Relaxed structures from a DFT study of atomic O adsorbed on bare Ag(111)

They can include metastable forms and reference structures, such as a clean host or a free molecule. Learned potentials proposed many of the starting structures, and made any amorphous part.

A slab (Ag64O), relaxed in rev-vdW-DF2 with the first 32 atoms held:
65
Lattice="11.6167 0 0 -5.8084 10.0604 0 0 0 24.18" pbc="T T F"
Ag 0 1.676 5.037
Ag 2.905 1.676 5.037
Ag 5.808 1.676 5.037
Ag 8.713 1.676 5.037
Ag -1.452 4.192 5.037
Ag 1.452 4.192 5.037
Ag 4.356 4.192 5.037
Ag 7.26 4.192 5.037
Ag -2.905 6.707 5.037
Ag 0 6.707 5.037
Ag 2.905 6.707 5.037
Ag 5.808 6.707 5.037
Ag -4.356 9.222 5.037
Ag -1.452 9.222 5.037
Ag 1.452 9.222 5.037
Ag 4.356 9.222 5.037
Ag 1.452 0.838 7.409
Ag 4.356 0.838 7.409
Ag 7.26 0.838 7.409
Ag 10.165 0.838 7.409
Ag 0 3.354 7.409
Ag 2.905 3.354 7.409
Ag 5.808 3.354 7.409
Ag 8.713 3.354 7.409
Ag -1.452 5.869 7.409
Ag 1.452 5.869 7.409
Ag 4.356 5.869 7.409
Ag 7.26 5.869 7.409
Ag -2.905 8.383 7.409
Ag 0 8.383 7.409
Ag 2.905 8.383 7.409
Ag 5.808 8.383 7.409
Ag 8.697 5.045 9.74
Ag -1.472 7.552 9.74
Ag 7.249 7.551 9.741
Ag 2.886 0.024 9.778
Ag 5.791 0.007 9.754
Ag 8.698 0.008 9.759
Ag 11.605 0.007 9.76
Ag 1.446 2.526 9.784
Ag 4.335 2.527 9.778
Ag 7.246 2.527 9.753
Ag 10.153 2.523 9.755
Ag 0.006 5.027 9.782
Ag 2.892 5.029 9.784
Ag 5.779 5.035 9.779
Ag 1.44 7.551 9.755
Ag 4.345 7.552 9.76
Ag -0.05 1.668 12.099
Ag 5.818 1.671 12.089
Ag 8.693 1.688 12.124
Ag -1.496 4.208 12.107
Ag 7.267 4.205 12.105
Ag -2.922 6.718 12.118
Ag -0.036 6.737 12.107
Ag 5.808 6.739 12.108
Ag 2.887 6.755 12.1
Ag -4.385 9.207 12.107
Ag -1.461 9.21 12.105
Ag 1.433 9.234 12.124
Ag 4.336 9.234 12.125
Ag 2.875 1.576 12.163
Ag 1.343 4.254 12.181
Ag 4.428 4.267 12.163
O 2.902 3.353 13.337

A slab (Ag64O), relaxed in vdW-DF2 with the first 32 atoms held:
65
Lattice="12.2405 0 0 -6.1203 10.6006 0 0 0 25.4784" pbc="T T F"
Ag 0 1.767 5.308
Ag 3.061 1.767 5.308
Ag 6.12 1.767 5.308
Ag 9.181 1.767 5.308
Ag -1.53 4.417 5.308
Ag 1.53 4.417 5.308
Ag 4.59 4.417 5.308
Ag 7.65 4.417 5.308
Ag -3.061 7.067 5.308
Ag 0 7.067 5.308
Ag 3.061 7.067 5.308
Ag 6.12 7.067 5.308
Ag -4.59 9.717 5.308
Ag -1.53 9.717 5.308
Ag 1.53 9.717 5.308
Ag 4.59 9.717 5.308
Ag 1.53 0.883 7.807
Ag 4.59 0.883 7.807
Ag 7.65 0.883 7.807
Ag 10.71 0.883 7.807
Ag 0 3.534 7.807
Ag 3.061 3.534 7.807
Ag 6.12 3.534 7.807
Ag 9.181 3.534 7.807
Ag -1.53 6.184 7.807
Ag 1.53 6.184 7.807
Ag 4.59 6.184 7.807
Ag 7.65 6.184 7.807
Ag -3.061 8.834 7.807
Ag 0 8.834 7.807
Ag 3.061 8.834 7.807
Ag 6.12 8.834 7.807
Ag 3.054 0.026 10.315
Ag 9.179 0.001 10.279
Ag -1.532 2.651 10.275
Ag 1.538 2.656 10.32
Ag 4.576 2.658 10.317
Ag 7.648 2.658 10.272
Ag -3.066 5.311 10.255
Ag 0.027 5.285 10.321
Ag 3.059 5.29 10.32
Ag 6.095 5.293 10.316
Ag -4.59 7.95 10.26
Ag -1.542 7.951 10.255
Ag 1.528 7.95 10.275
Ag 4.592 7.951 10.284
Ag -6.121 10.599 10.284
Ag -0.008 10.598 10.273
Ag -0.063 1.737 12.748
Ag 6.172 1.737 12.734
Ag 3.054 7.137 12.749
Ag 9.173 1.77 12.796
Ag -1.573 4.429 12.774
Ag 7.685 4.421 12.773
Ag -3.06 7.067 12.784
Ag -0.032 7.099 12.774
Ag 6.146 7.101 12.773
Ag -4.607 9.678 12.772
Ag -1.517 9.686 12.773
Ag 1.524 9.723 12.796
Ag 4.582 9.722 12.79
Ag 3.031 1.579 12.868
Ag 1.37 4.508 12.888
Ag 4.738 4.535 12.868
O 3.075 3.523 13.852

A slab (Ag64O), relaxed in RPBE with the first 32 atoms held:
65
Lattice="11.9096 0 0 -5.9548 10.314 0 0 0 24.7896" pbc="T T F"
Ag 0 1.719 5.165
Ag 2.978 1.719 5.165
Ag 5.955 1.719 5.165
Ag 8.932 1.719 5.165
Ag -1.488 4.298 5.165
Ag 1.488 4.298 5.165
Ag 4.466 4.298 5.165
Ag 7.443 4.298 5.165
Ag -2.978 6.876 5.165
Ag 0 6.876 5.165
Ag 2.978 6.876 5.165
Ag 5.955 6.876 5.165
Ag -4.466 9.454 5.165
Ag -1.488 9.454 5.165
Ag 1.488 9.454 5.165
Ag 4.466 9.454 5.165
Ag 1.488 0.859 7.596
Ag 4.466 0.859 7.596
Ag 7.443 0.859 7.596
Ag 10.421 0.859 7.596
Ag 0 3.439 7.596
Ag 2.978 3.439 7.596
Ag 5.955 3.439 7.596
Ag 8.932 3.439 7.596
Ag -1.488 6.017 7.596
Ag 1.488 6.017 7.596
Ag 4.466 6.017 7.596
Ag 7.443 6.017 7.596
Ag -2.978 8.595 7.596
Ag 0 8.595 7.596
Ag 2.978 8.595 7.596
Ag 5.955 8.595 7.596
Ag 2.959 0.033 10.029
Ag 5.937 0.006 9.993
Ag 8.919 0.008 9.998
Ag 11.898 0.006 10.001
Ag 1.483 2.589 10.026
Ag 4.445 2.591 10.021
Ag 7.43 2.591 9.992
Ag 10.41 2.586 9.994
Ag 0.014 5.149 10.033
Ag 2.966 5.156 10.026
Ag 5.917 5.157 10.031
Ag 8.917 5.172 9.978
Ag -1.51 7.742 9.978
Ag 1.477 7.741 9.994
Ag 4.455 7.742 10.001
Ag 7.433 7.741 9.98
Ag -0.059 1.704 12.39
Ag 5.977 1.706 12.379
Ag 8.914 1.731 12.42
Ag -1.532 4.315 12.4
Ag 7.449 4.311 12.398
Ag -2.994 6.886 12.412
Ag -0.037 6.905 12.4
Ag 2.961 6.935 12.391
Ag 5.956 6.907 12.401
Ag -4.493 9.438 12.4
Ag -1.498 9.443 12.398
Ag 1.47 9.465 12.42
Ag 4.447 9.465 12.422
Ag 2.946 1.617 12.483
Ag 1.381 4.359 12.5
Ag 4.538 4.375 12.483
O 2.977 3.437 13.65

The free adsorbate (O2, net moment 2 μB), relaxed in r2SCAN+rVV10:
2
O2
O 0.591 0.116 -0.028
O -0.591 -0.116 0.028

The free adsorbate (O2, net moment 2 μB), relaxed in rev-vdW-DF2:
2
O2
O 0.597 0.117 -0.029
O -0.597 -0.117 0.029

The free adsorbate (O2, net moment 2 μB), relaxed in vdW-DF2:
2
O2
O 0.604 0.119 -0.029
O -0.604 -0.119 0.029

The free adsorbate (O2, net moment 2 μB), relaxed in RPBE:
2
O2
O 0.599 0.118 -0.029
O -0.599 -0.118 0.029
